Relaxed structures from a DFT study of Pt on Hf's site in HfZrO4 (Pc); polar orthorhombic phase, Hf and Zr in alternate (001) planes

They can include metastable forms, forms that only their symmetry keeps from distorting, and reference structures, such as a clean host or a free molecule. Many lattices were held, and may come from another functional. Learned potentials proposed many of the starting structures, and made any amorphous part.

A supercell with the defect (23 Hf, 96 O, 1 Pt and 24 Zr atoms, charge -2), relaxed in r2SCAN:
144
Lattice="-5.2731 -10.1022 5.0861 -5.25 5.0511 -10.1482 5.2808 -5.0511 -10.1641" pbc="T T T"
Zr -0.116 -1.093 -17.832
O -1.382 -4.87 -16.484
O -1.359 0.22 -16.458
O -0.712 -2.192 -15.959
Hf 0.187 -3.86 -15.253
Hf -2.437 -6.218 -15.218
Hf -2.413 -1.166 -15.231
O -3.832 -5.26 -13.96
O -1.195 -4.858 -13.972
O -3.809 -0.185 -13.954
O -1.179 0.196 -13.95
O -1.921 -7.23 -13.433
O -4.557 -2.894 -13.405
O 0.694 -2.885 -13.429
O -1.924 -2.168 -13.413
O -4.551 -7.965 -13.005
Zr -2.823 -8.939 -12.689
Zr -5.419 -6.268 -12.664
Zr -0.147 -6.242 -12.696
Zr -2.778 -3.874 -12.69
Zr 2.47 -3.86 -12.723
Zr -0.136 -1.174 -12.687
Zr -2.773 1.194 -12.663
O -1.384 -9.911 -11.409
O -4.013 -5.256 -11.392
O 1.218 -5.231 -11.427
O -1.398 -4.86 -11.415
O 3.774 -4.908 -11.436
O -4.038 -0.196 -11.395
O -1.394 0.178 -11.407
O -4.024 -10.317 -11.345
O -0.699 -7.227 -10.857
O -3.345 -2.863 -10.864
O 1.917 -2.85 -10.882
O -5.973 -2.206 -10.861
O -0.717 -2.198 -10.869
O -5.967 -7.194 -10.751
O -3.311 2.135 -10.805
O -3.267 -7.973 -10.681
Hf -2.446 -11.261 -10.16
Hf 0.192 -8.923 -10.159
Hf -5.081 -3.893 -10.153
Hf 0.182 -3.886 -10.167
Hf -2.446 -1.175 -10.15
Hf -5.062 -8.912 -10.143
Hf -2.442 -6.228 -10.136
Hf 2.821 -6.219 -10.119
Hf -5.08 1.182 -10.123
O -3.824 -10.308 -8.852
O -1.186 -9.913 -8.889
O -3.84 -5.253 -8.873
O 1.376 -5.267 -8.906
O -6.47 -4.856 -8.876
O -1.215 -4.85 -8.889
O -3.819 -0.209 -8.875
O -6.44 0.154 -8.873
O -1.188 0.171 -8.896
O 3.938 -4.919 -8.837
O 3.361 -7.283 -8.384
O 0.704 -2.897 -8.357
O -1.917 -12.275 -8.35
O -4.592 -7.955 -8.274
O 0.694 -7.926 -8.333
O -7.227 -7.194 -8.293
O -1.932 -7.191 -8.291
O -4.553 -2.895 -8.344
O -7.157 -2.193 -8.347
O -1.929 -2.176 -8.341
O -4.573 2.15 -8.315
Zr 2.524 -3.896 -7.661
Zr -0.141 -11.293 -7.628
Zr -2.783 -8.91 -7.611
Zr 2.501 -8.915 -7.607
Zr -5.422 -6.232 -7.595
Zr -0.143 -6.227 -7.611
Zr -8.042 -3.875 -7.618
Zr -2.779 -3.875 -7.611
Zr -5.399 -1.196 -7.605
Zr -0.138 -1.198 -7.623
Zr -2.788 1.189 -7.613
O -4.037 -10.284 -6.314
O 1.234 -10.285 -6.34
O -1.408 -9.871 -6.335
O -9.188 -5.441 -6.322
O -4.019 -5.243 -6.319
O 1.261 -5.244 -6.339
O -6.638 -4.84 -6.32
O -1.385 -4.848 -6.324
O -4.038 -0.191 -6.322
O -1.403 0.176 -6.348
Pt 0.187 -13.913 -5.945
O -0.732 -12.164 -5.791
O -3.339 -7.904 -5.77
O 1.918 -7.905 -5.779
O -5.977 -7.245 -5.784
O -0.697 -7.226 -5.767
O 1.926 -2.859 -5.778
O -8.591 -2.844 -5.828
O -3.354 -2.845 -5.8
O -5.99 -2.197 -5.777
O -0.712 -2.198 -5.79
O -3.343 2.181 -5.767
Hf -2.454 -11.268 -5.064
Hf -5.088 -8.921 -5.068
Hf 0.174 -8.936 -5.083
Hf -2.436 -6.221 -5.069
Hf -5.081 -3.883 -5.068
Hf 0.207 -3.877 -5.08
Hf -2.448 -1.166 -5.084
Hf -7.714 -6.219 -5.027
O -3.852 -10.295 -3.805
O -1.218 -9.891 -3.824
O -3.808 -5.228 -3.8
O -6.434 -4.884 -3.808
O -1.182 -4.853 -3.8
O -3.841 -0.195 -3.815
O -1.2 0.216 -3.826
O -9.015 -5.362 -3.676
O -4.553 -7.93 -3.281
O -1.927 -7.212 -3.27
O -4.567 -2.884 -3.258
O 0.698 -2.871 -3.265
O -1.938 -2.169 -3.286
O -1.969 -12.234 -3.227
O -7.153 -7.27 -3.25
Zr -2.773 -8.927 -2.56
Zr -5.41 -6.238 -2.527
Zr -0.153 -6.238 -2.53
Zr -2.776 -3.861 -2.516
Zr -0.17 -1.179 -2.537
O -4.036 -10.299 -1.259
O -1.412 -9.907 -1.246
O -4.047 -5.243 -1.241
O -1.426 -4.885 -1.24
O -3.349 -7.899 -0.798
O -6.013 -7.251 -0.738
O -3.37 -2.853 -0.72
O -0.736 -2.216 -0.738
Hf -2.47 -11.276 0.013
Hf -5.082 -8.915 -0.03
Hf -2.477 -6.249 0.018
O -3.868 -10.25 1.264
O -3.81 -5.181 1.264
O -4.466 -7.773 1.588
